Relaxed structures from a DFT study of these cases:
- bis(ethylcyclopentadienyl)ruthenium adsorbed on a full inhibitor layer of hexamethyldisilazane (bound by SiMe3(NHSiMe3) → Si2C6H18N* + ½ H2; 1.7 per nm²) on bare TiN(100)
- the reaction Ru(EtCp)2 → C14H17Ru* + H* (by C-H scission, on the surface's metal atoms; Ru(EtCp)2 = bis(ethylcyclopentadienyl)ruthenium) at a full inhibitor layer of hexamethyldisilazane (bound by SiMe3(NHSiMe3) → Si2C6H18N* + ½ H2; 1.7 per nm²) on bare TiN(100)
- the reaction [C6H18NSi2]* + Ru(EtCp)2 → EtCp* + [C6H18NSi2]Ru(EtCp) (Ru(EtCp)2 = bis(ethylcyclopentadienyl)ruthenium) at a full inhibitor layer of hexamethyldisilazane (bound by SiMe3(NHSiMe3) → Si2C6H18N* + ½ H2; 1.7 per nm²) on bare TiN(100)
- bis(ethylcyclopentadienyl)ruthenium adsorbed on a full inhibitor layer of hexamethyldisilazane (bound by SiMe3(NHSiMe3) → Si2C6H18N* + ½ H2; 1.7 per nm²), less one molecule per cell, on bare TiN(100)
- the reaction Ru(EtCp)2 → C14H17Ru* + H* (by C-H scission, on the surface's metal atoms; Ru(EtCp)2 = bis(ethylcyclopentadienyl)ruthenium) at a full inhibitor layer of hexamethyldisilazane (bound by SiMe3(NHSiMe3) → Si2C6H18N* + ½ H2; 1.7 per nm²), less one molecule per cell, on bare TiN(100)
- the reaction [C6H18NSi2]* + Ru(EtCp)2 → EtCp* + [C6H18NSi2]Ru(EtCp)* (Ru(EtCp)2 = bis(ethylcyclopentadienyl)ruthenium) at a full inhibitor layer of hexamethyldisilazane (bound by SiMe3(NHSiMe3) → Si2C6H18N* + ½ H2; 1.7 per nm²), less one molecule per cell, on bare TiN(100)

They can include metastable forms and reference structures, such as a clean host or a free molecule. Learned potentials proposed many of the starting structures, and made any amorphous part.

A slab (C26H54N82RuSi4Ti80), relaxed in r2SCAN+rVV10 with the first 80 atoms held:
247
Lattice="13.3585 0 0 0 13.3585 0 0 0 27.5" pbc="T T F"
N 0 0 6
N 6.679 0 6
Ti 4.676 0.668 6
Ti 11.355 0.668 6
N 2.672 1.336 6
N 9.351 1.336 6
Ti 0.668 2.004 6
Ti 7.347 2.004 6
N 5.343 2.672 6
N 12.023 2.672 6
Ti 3.34 3.34 6
Ti 10.019 3.34 6
N 1.336 4.008 6
N 8.015 4.008 6
Ti 6.011 4.676 6
Ti 12.691 4.676 6
N 4.008 5.343 6
N 10.687 5.343 6
Ti 2.004 6.011 6
Ti 8.683 6.011 6
N 0 6.679 6
N 6.679 6.679 6
Ti 4.676 7.347 6
Ti 11.355 7.347 6
N 2.672 8.015 6
N 9.351 8.015 6
Ti 0.668 8.683 6
Ti 7.347 8.683 6
N 5.343 9.351 6
N 12.023 9.351 6
Ti 3.34 10.019 6
Ti 10.019 10.019 6
N 1.336 10.687 6
N 8.015 10.687 6
Ti 6.011 11.355 6
Ti 12.691 11.355 6
N 4.008 12.023 6
N 10.687 12.023 6
Ti 2.004 12.691 6
Ti 8.683 12.691 6
Ti 0 0 8.112
Ti 6.679 0 8.112
N 4.676 0.668 8.112
N 11.355 0.668 8.112
Ti 2.672 1.336 8.112
Ti 9.351 1.336 8.112
N 0.668 2.004 8.112
N 7.347 2.004 8.112
Ti 5.343 2.672 8.112
Ti 12.023 2.672 8.112
N 3.34 3.34 8.112
N 10.019 3.34 8.112
Ti 1.336 4.008 8.112
Ti 8.015 4.008 8.112
N 6.011 4.676 8.112
N 12.691 4.676 8.112
Ti 4.008 5.343 8.112
Ti 10.687 5.343 8.112
N 2.004 6.011 8.112
N 8.683 6.011 8.112
Ti 0 6.679 8.112
Ti 6.679 6.679 8.112
N 4.676 7.347 8.112
N 11.355 7.347 8.112
Ti 2.672 8.015 8.112
Ti 9.351 8.015 8.112
N 0.668 8.683 8.112
N 7.347 8.683 8.112
Ti 5.343 9.351 8.112
Ti 12.023 9.351 8.112
N 3.34 10.019 8.112
N 10.019 10.019 8.112
Ti 1.336 10.687 8.112
Ti 8.015 10.687 8.112
N 6.011 11.355 8.112
N 12.691 11.355 8.112
Ti 4.008 12.023 8.112
Ti 10.687 12.023 8.112
N 2.004 12.691 8.112
N 8.683 12.691 8.112
N 0 0.005 10.247
N 6.676 0.006 10.24
Ti 4.637 0.673 10.242
Ti 11.324 0.674 10.237
Ti 0.706 1.998 10.245
Ti 7.379 1.999 10.236
N 5.344 2.668 10.246
N 12.026 2.665 10.242
Ti 3.315 3.314 10.237
Ti 9.994 3.309 10.243
N 1.333 4.004 10.231
N 8.009 4.004 10.235
Ti 6.014 4.673 10.231
Ti 12.694 4.667 10.221
N 4.006 5.334 10.24
N 10.683 5.333 10.239
Ti 2.002 5.995 10.225
Ti 8.674 5.997 10.228
N 6.678 6.677 10.234
N 13.357 6.676 10.235
Ti 4.678 7.349 10.207
Ti 11.352 7.348 10.22
N 2.671 8.014 10.232
N 9.35 8.015 10.24
Ti 0.666 8.68 10.217
Ti 7.346 8.678 10.227
N 5.345 9.354 10.232
N 12.023 9.353 10.235
Ti 3.344 10.033 10.223
Ti 10.022 10.034 10.222
N 1.337 10.695 10.239
N 8.017 10.696 10.24
Ti 6.009 11.361 10.223
Ti 12.687 11.362 10.224
N 4.011 12.025 10.231
N 10.692 12.027 10.234
Ti 2.028 12.718 10.234
Ti 8.71 12.721 10.241
N 2.672 1.336 10.279
N 9.351 1.336 10.28
Ti 0.029 0.002 12.233
Ti 6.703 0.007 12.224
Ti 5.316 2.67 12.229
Ti 11.996 2.665 12.228
Ti 4.018 5.369 12.234
Ti 10.693 5.354 12.225
Ti 0 6.687 12.223
Ti 6.668 6.688 12.243
Ti 2.672 8.013 12.22
Ti 9.35 8.015 12.227
Ti 5.342 9.339 12.227
Ti 12.025 9.345 12.225
Ti 1.326 10.669 12.221
Ti 8.01 10.678 12.228
Ti 1.336 4.008 12.261
Ti 8.004 4.003 12.267
N 12.675 4.682 12.341
N 4.666 7.35 12.32
N 6.027 11.349 12.34
Ti 4.006 12.02 12.259
Ti 10.703 12.026 12.265
N 4.68 0.672 12.379
N 11.369 0.672 12.361
N 0.666 1.998 12.384
N 7.334 1.997 12.361
N 3.346 3.345 12.367
N 10.018 3.337 12.377
N 5.999 4.676 12.356
N 2.003 6.023 12.369
N 8.685 6.022 12.373
N 11.354 7.345 12.391
N 0.668 8.684 12.39
N 7.348 8.687 12.386
N 3.339 10.009 12.365
N 10.018 10.008 12.368
N 12.707 11.348 12.364
N 2 12.685 12.369
N 8.685 12.691 12.373
Ti 9.35 1.328 12.601
Ti 2.676 1.336 12.65
H 4.998 12.038 14.232
H 0.328 3.896 14.267
H 8.341 4.786 14.35
H 2.056 4.418 14.416
H 10.503 11.211 14.351
H 7.189 3.398 14.498
H 3.265 11.588 14.52
H 11.594 12.642 14.504
N 2.707 1.346 14.712
N 9.343 1.303 14.717
H 7.02 12.622 14.717
H 11.739 3.179 14.77
H 2.612 9.384 14.8
C 1.197 3.966 14.926
H 10.89 4.727 14.884
H 7.977 11.141 14.864
C 4.165 12.05 14.942
C 7.992 3.959 14.986
H 7.113 6.927 14.972
C 10.805 12.058 14.986
H 5.943 1.404 15.116
H 5.356 4.866 15.102
C 6.043 7.004 15.123
C 5.116 5.913 15.204
C 5.307 8.219 15.322
H 5.729 9.217 15.315
C 7.777 12.12 15.322
H 12.901 1.223 15.365
C 11.014 3.746 15.359
C 3.82 6.464 15.45
H 1.122 7.494 15.422
C 3.928 7.89 15.532
Si 9.36 13.144 15.534
Si 9.377 2.81 15.55
H 2.91 5.904 15.58
Si 3.756 0.365 15.678
Si 1.718 2.349 15.717
H 0.896 4.687 15.693
C 2.791 8.844 15.741
H 4.493 11.377 15.74
H 7.53 4.459 15.843
H 11.279 11.579 15.848
C 5.37 1.262 16.04
C 0.162 1.436 16.244
C 1.499 8.176 16.19
H 11.485 3.927 16.33
H 7.314 11.919 16.292
H 0.724 8.922 16.373
H 5.194 2.25 16.472
H 3.092 9.609 16.462
H 0.393 0.48 16.717
H 6.01 0.701 16.729
H 12.908 2.019 16.937
H 3.317 3.842 16.876
Ru 5.154 6.969 17.108
H 1.65 7.603 17.108
H 2.269 12.305 17.054
C 2.625 3.066 17.221
C 2.984 13.099 17.295
C 9.096 2.819 17.415
H 6.074 10.204 17.382
C 9.592 13.144 17.404
H 10.537 0.23 17.722
H 8.124 2.41 17.701
H 9.098 3.88 17.69
H 9.621 12.086 17.685
H 3.191 2.381 17.849
H 2.474 0.453 17.939
H 1.885 3.564 17.857
H 3.784 12.635 17.883
H 8.783 0.249 17.967
H 9.867 2.33 18.007
H 6.976 5.183 18.536
C 6.116 10.408 18.453
H 7.498 7.824 18.618
H 5.909 11.468 18.611
C 6.254 5.968 18.702
C 6.528 7.37 18.748
H 7.138 10.22 18.786
H 4.33 4.845 18.935
C 4.855 5.787 18.919
H 4.094 9.804 18.901
C 5.301 8.067 18.998
C 4.272 7.078 19.1
C 5.113 9.538 19.2
H 3.229 7.282 19.29
H 5.177 9.752 20.274

A slab (C26H54N82RuSi4Ti80), relaxed in r2SCAN+rVV10 with the first 80 atoms held:
247
Lattice="13.3585 0 0 0 13.3585 0 0 0 27.5" pbc="T T F"
N 0 0 6
N 6.679 0 6
Ti 4.676 0.668 6
Ti 11.355 0.668 6
N 2.672 1.336 6
N 9.351 1.336 6
Ti 0.668 2.004 6
Ti 7.347 2.004 6
N 5.343 2.672 6
N 12.023 2.672 6
Ti 3.34 3.34 6
Ti 10.019 3.34 6
N 1.336 4.008 6
N 8.015 4.008 6
Ti 6.011 4.676 6
Ti 12.691 4.676 6
N 4.008 5.343 6
N 10.687 5.343 6
Ti 2.004 6.011 6
Ti 8.683 6.011 6
N 0 6.679 6
N 6.679 6.679 6
Ti 4.676 7.347 6
Ti 11.355 7.347 6
N 2.672 8.015 6
N 9.351 8.015 6
Ti 0.668 8.683 6
Ti 7.347 8.683 6
N 5.343 9.351 6
N 12.023 9.351 6
Ti 3.34 10.019 6
Ti 10.019 10.019 6
N 1.336 10.687 6
N 8.015 10.687 6
Ti 6.011 11.355 6
Ti 12.691 11.355 6
N 4.008 12.023 6
N 10.687 12.023 6
Ti 2.004 12.691 6
Ti 8.683 12.691 6
Ti 0 0 8.112
Ti 6.679 0 8.112
N 4.676 0.668 8.112
N 11.355 0.668 8.112
Ti 2.672 1.336 8.112
Ti 9.351 1.336 8.112
N 0.668 2.004 8.112
N 7.347 2.004 8.112
Ti 5.343 2.672 8.112
Ti 12.023 2.672 8.112
N 3.34 3.34 8.112
N 10.019 3.34 8.112
Ti 1.336 4.008 8.112
Ti 8.015 4.008 8.112
N 6.011 4.676 8.112
N 12.691 4.676 8.112
Ti 4.008 5.343 8.112
Ti 10.687 5.343 8.112
N 2.004 6.011 8.112
N 8.683 6.011 8.112
Ti 0 6.679 8.112
Ti 6.679 6.679 8.112
N 4.676 7.347 8.112
N 11.355 7.347 8.112
Ti 2.672 8.015 8.112
Ti 9.351 8.015 8.112
N 0.668 8.683 8.112
N 7.347 8.683 8.112
Ti 5.343 9.351 8.112
Ti 12.023 9.351 8.112
N 3.34 10.019 8.112
N 10.019 10.019 8.112
Ti 1.336 10.687 8.112
Ti 8.015 10.687 8.112
N 6.011 11.355 8.112
N 12.691 11.355 8.112
Ti 4.008 12.023 8.112
Ti 10.687 12.023 8.112
N 2.004 12.691 8.112
N 8.683 12.691 8.112
N 6.677 0.006 10.24
N 13.357 0.005 10.245
Ti 4.639 0.678 10.244
Ti 11.323 0.671 10.237
Ti 0.704 1.993 10.246
Ti 7.38 2.001 10.236
N 5.346 2.668 10.243
N 12.026 2.666 10.241
Ti 3.322 3.317 10.242
Ti 9.995 3.307 10.24
N 1.335 4.003 10.237
N 8.012 4.005 10.231
Ti 6.015 4.668 10.236
Ti 12.697 4.668 10.222
N 4.007 5.335 10.242
N 10.685 5.333 10.238
Ti 2.002 5.997 10.227
Ti 8.674 5.998 10.22
N 0 6.677 10.236
N 6.677 6.675 10.231
Ti 4.677 7.349 10.206
Ti 11.355 7.348 10.216
N 2.671 8.015 10.234
N 9.35 8.015 10.236
Ti 0.667 8.681 10.217
Ti 7.343 8.677 10.222
N 5.344 9.354 10.233
N 12.024 9.355 10.235
Ti 3.345 10.031 10.226
Ti 10.023 10.034 10.214
N 1.336 10.695 10.243
N 8.016 10.696 10.238
Ti 6.007 11.361 10.224
Ti 12.686 11.368 10.231
N 4.01 12.027 10.238
N 10.69 12.026 10.23
Ti 2.023 12.714 10.24
Ti 8.709 12.724 10.239
N 2.672 1.336 10.28
N 9.352 1.337 10.276
Ti 0.021 0.001 12.247
Ti 6.703 0.005 12.222
Ti 5.324 2.67 12.243
Ti 12.001 2.667 12.224
Ti 4.015 5.367 12.237
Ti 10.698 5.361 12.217
Ti 0.003 6.687 12.226
Ti 6.669 6.688 12.242
Ti 2.671 8.013 12.223
Ti 9.351 8.015 12.219
Ti 5.34 9.339 12.23
Ti 12.024 9.346 12.224
Ti 1.328 10.671 12.227
Ti 8.006 10.671 12.216
N 11.353 0.675 12.349
N 7.35 1.996 12.349
Ti 1.337 4.012 12.268
Ti 8.015 4.008 12.263
N 4.665 7.35 12.316
N 10.014 10.003 12.348
Ti 4.009 12.018 12.267
Ti 10.692 12.023 12.262
N 4.68 0.668 12.372
N 0.666 2.004 12.375
N 3.349 3.35 12.37
N 10.026 3.338 12.384
N 6.006 4.677 12.356
N 12.675 4.683 12.357
N 2.004 6.021 12.381
N 8.69 6.027 12.356
N 11.354 7.347 12.388
N 0.668 8.683 12.391
N 7.35 8.687 12.378
N 3.34 10.012 12.377
N 6.028 11.349 12.358
N 12.7 11.347 12.372
N 1.997 12.68 12.369
N 8.679 12.69 12.381
Ti 2.671 1.335 12.588
Ti 9.351 1.332 12.647
H 8.704 4.777 14.293
H 10.096 11.188 14.296
H 5.122 12.056 14.337
H 7.288 3.647 14.406
H 0.212 4.011 14.371
H 11.433 12.413 14.38
H 2.005 4.129 14.524
H 5.147 2.689 14.56
H 3.347 11.883 14.602
H 0.171 13.337 14.634
N 2.67 1.34 14.687
N 9.34 1.31 14.743
H 12.3 1.275 14.735
H 6.415 1.44 14.766
H 7.178 6.942 14.838
H 2.711 9.426 14.846
H 7.353 12.082 14.841
C 8.145 4.084 14.932
C 10.61 11.93 14.918
C 1.074 3.795 15.009
H 11.359 3.857 14.997
C 6.114 7.027 15.037
C 4.293 12.258 15.022
H 5.421 4.893 15.056
C 13.181 0.848 15.217
C 5.508 1.865 15.199
C 5.188 5.939 15.168
H 5.813 9.246 15.25
C 5.395 8.245 15.269
Si 4.039 0.71 15.503
Si 1.308 1.984 15.505
C 3.908 6.493 15.473
H 1.219 7.546 15.527
C 4.026 7.918 15.547
H 3.001 5.93 15.632
Si 9.235 2.757 15.69
H 7.708 4.712 15.713
H 11.103 11.341 15.696
Si 9.435 13.198 15.657
C 2.907 8.887 15.785
C 7.771 12.335 15.822
H 0.949 4.441 15.884
H 4.496 11.636 15.898
C 10.902 3.584 15.955
H 5.803 2.353 16.134
H 12.839 0.423 16.166
C 1.622 8.235 16.275
H 7.037 12.954 16.343
H 7.877 11.401 16.383
H 11.609 2.944 16.487
H 10.786 4.507 16.534
H 8.127 8.734 16.482
H 0.858 8.99 16.47
H 3.239 9.651 16.494
Ru 5.343 7.005 17.058
H 1.793 7.674 17.197
C 10.103 0.002 17.423
C 4.013 0.568 17.383
C 1.359 2.142 17.383
C 8.453 2.563 17.409
H 10.873 0.768 17.535
H 7.707 1.767 17.464
C 8.575 8.828 17.474
H 9.255 9.682 17.463
H 4.985 0.133 17.647
H 7.938 3.499 17.645
H 0.398 2.594 17.656
H 2.14 2.818 17.738
H 9.174 7.933 17.655
H 10.563 12.404 17.688
H 3.247 13.247 17.758
H 1.441 1.202 17.925
H 3.927 1.514 17.916
H 9.327 0.201 18.161
H 9.185 2.387 18.196
H 7.831 6.054 18.265
H 6.921 9.912 18.335
C 6.864 6.462 18.521
C 7.498 9.006 18.539
C 6.551 7.853 18.659
H 5.609 4.624 18.756
C 5.686 5.7 18.781
C 5.164 7.934 19.016
C 4.632 6.612 19.088
H 4.623 8.849 19.208
H 3.618 6.346 19.341
H 7.978 9.163 19.513

A slab (C12H36N82Si4Ti80), relaxed in r2SCAN+rVV10 with the first 80 atoms held:
214
Lattice="13.3585 0 0 0 13.3585 0 0 0 25" pbc="T T F"
N 0 0 6
N 6.679 0 6
Ti 4.676 0.668 6
Ti 11.355 0.668 6
N 2.672 1.336 6
N 9.351 1.336 6
Ti 0.668 2.004 6
Ti 7.347 2.004 6
N 5.343 2.672 6
N 12.023 2.672 6
Ti 3.34 3.34 6
Ti 10.019 3.34 6
N 1.336 4.008 6
N 8.015 4.008 6
Ti 6.011 4.676 6
Ti 12.691 4.676 6
N 4.008 5.343 6
N 10.687 5.343 6
Ti 2.004 6.011 6
Ti 8.683 6.011 6
N 0 6.679 6
N 6.679 6.679 6
Ti 4.676 7.347 6
Ti 11.355 7.347 6
N 2.672 8.015 6
N 9.351 8.015 6
Ti 0.668 8.683 6
Ti 7.347 8.683 6
N 5.343 9.351 6
N 12.023 9.351 6
Ti 3.34 10.019 6
Ti 10.019 10.019 6
N 1.336 10.687 6
N 8.015 10.687 6
Ti 6.011 11.355 6
Ti 12.691 11.355 6
N 4.008 12.023 6
N 10.687 12.023 6
Ti 2.004 12.691 6
Ti 8.683 12.691 6
Ti 0 0 8.112
Ti 6.679 0 8.112
N 4.676 0.668 8.112
N 11.355 0.668 8.112
Ti 2.672 1.336 8.112
Ti 9.351 1.336 8.112
N 0.668 2.004 8.112
N 7.347 2.004 8.112
Ti 5.343 2.672 8.112
Ti 12.023 2.672 8.112
N 3.34 3.34 8.112
N 10.019 3.34 8.112
Ti 1.336 4.008 8.112
Ti 8.015 4.008 8.112
N 6.011 4.676 8.112
N 12.691 4.676 8.112
Ti 4.008 5.343 8.112
Ti 10.687 5.343 8.112
N 2.004 6.011 8.112
N 8.683 6.011 8.112
Ti 0 6.679 8.112
Ti 6.679 6.679 8.112
N 4.676 7.347 8.112
N 11.355 7.347 8.112
Ti 2.672 8.015 8.112
Ti 9.351 8.015 8.112
N 0.668 8.683 8.112
N 7.347 8.683 8.112
Ti 5.343 9.351 8.112
Ti 12.023 9.351 8.112
N 3.34 10.019 8.112
N 10.019 10.019 8.112
Ti 1.336 10.687 8.112
Ti 8.015 10.687 8.112
N 6.011 11.355 8.112
N 12.691 11.355 8.112
Ti 4.008 12.023 8.112
Ti 10.687 12.023 8.112
N 2.004 12.691 8.112
N 8.683 12.691 8.112
N 6.676 0.006 10.24
N 13.356 0.005 10.244
Ti 4.639 0.679 10.245
Ti 11.323 0.671 10.236
Ti 0.705 1.993 10.245
Ti 7.379 2 10.236
N 5.346 2.666 10.243
N 12.026 2.666 10.241
Ti 3.321 3.314 10.238
Ti 9.994 3.307 10.24
N 1.334 4.003 10.237
N 8.012 4.004 10.23
Ti 6.016 4.661 10.232
Ti 12.697 4.669 10.222
N 4.007 5.334 10.243
N 10.686 5.332 10.237
Ti 1.999 5.998 10.223
Ti 8.68 5.996 10.213
N -0.001 6.677 10.235
N 6.677 6.675 10.234
Ti 11.355 7.349 10.217
Ti 4.673 7.35 10.217
N 2.671 8.015 10.236
N 9.351 8.015 10.234
Ti 0.669 8.681 10.217
Ti 7.347 8.682 10.217
N 5.344 9.354 10.234
N 12.025 9.355 10.234
Ti 3.343 10.032 10.222
Ti 10.023 10.034 10.214
N 1.336 10.695 10.243
N 8.016 10.698 10.237
Ti 6.006 11.363 10.222
Ti 12.686 11.369 10.232
N 4.01 12.027 10.237
N 10.69 12.026 10.23
Ti 2.023 12.715 10.238
Ti 8.709 12.724 10.24
N 2.672 1.335 10.279
N 9.351 1.336 10.274
Ti 0.021 0.002 12.246
Ti 6.702 0.005 12.223
Ti 5.323 2.669 12.246
Ti 12 2.667 12.223
Ti 4.014 5.36 12.226
Ti 10.697 5.361 12.217
Ti 0.002 6.686 12.226
Ti 6.679 6.684 12.223
Ti 2.671 8.015 12.226
Ti 9.351 8.015 12.218
Ti 5.342 9.345 12.225
Ti 12.024 9.346 12.224
Ti 1.329 10.67 12.227
Ti 8.006 10.67 12.216
N 11.352 0.676 12.346
N 7.35 1.996 12.346
Ti 1.336 4.012 12.268
Ti 8.013 4.006 12.263
N 8.689 6.027 12.347
N 10.014 10.003 12.347
Ti 4.007 12.019 12.268
Ti 10.691 12.025 12.263
N 4.677 0.668 12.371
N 0.666 2.004 12.372
N 3.348 3.349 12.364
N 10.024 3.338 12.381
N 6.002 4.683 12.371
N 12.675 4.682 12.355
N 2.005 6.019 12.378
N 4.675 7.348 12.385
N 11.354 7.347 12.387
N 0.668 8.683 12.387
N 7.348 8.683 12.386
N 3.339 10.011 12.378
N 6.027 11.348 12.354
N 12.7 11.347 12.37
N 1.996 12.681 12.365
N 8.678 12.692 12.38
Ti 2.67 1.335 12.598
Ti 9.349 1.335 12.657
H 8.652 4.789 14.279
H 10.094 11.213 14.29
H 5.101 12.019 14.348
H 7.251 3.638 14.391
H 0.224 4.02 14.368
H 11.436 12.436 14.37
H 2.016 4.147 14.533
H 5.163 2.682 14.592
H 3.315 11.884 14.559
H 0.166 13.352 14.619
N 2.67 1.338 14.678
N 9.336 1.327 14.736
H 12.299 1.294 14.727
H 6.405 1.398 14.734
C 8.103 4.086 14.915
C 10.615 11.952 14.909
H 7.362 12.093 14.865
C 1.084 3.804 15.008
H 11.334 3.888 14.95
C 4.256 12.233 15.009
C 13.18 0.862 15.206
C 5.513 1.827 15.195
Si 4.032 0.688 15.498
Si 1.311 1.992 15.5
Si 9.221 2.782 15.677
H 7.651 4.714 15.687
H 11.11 11.359 15.684
Si 9.446 13.218 15.66
C 7.789 12.351 15.84
C 10.885 3.622 15.914
H 0.955 4.446 15.883
H 4.415 11.596 15.882
H 5.838 2.276 16.138
H 12.837 0.434 16.153
H 11.599 2.987 16.444
H 7.904 11.418 16.403
H 7.055 12.966 16.367
H 10.772 4.547 16.488
C 10.135 0.035 17.414
C 4.001 0.549 17.375
C 1.357 2.135 17.377
C 8.47 2.584 17.405
H 10.903 0.806 17.513
H 7.728 1.786 17.475
H 4.967 0.103 17.64
H 0.395 2.586 17.649
H 2.136 2.805 17.745
H 7.961 3.519 17.656
H 10.601 12.44 17.678
H 3.228 13.236 17.752
H 1.435 1.189 17.911
H 3.927 1.497 17.907
H 9.368 0.234 18.16
H 9.218 2.407 18.177
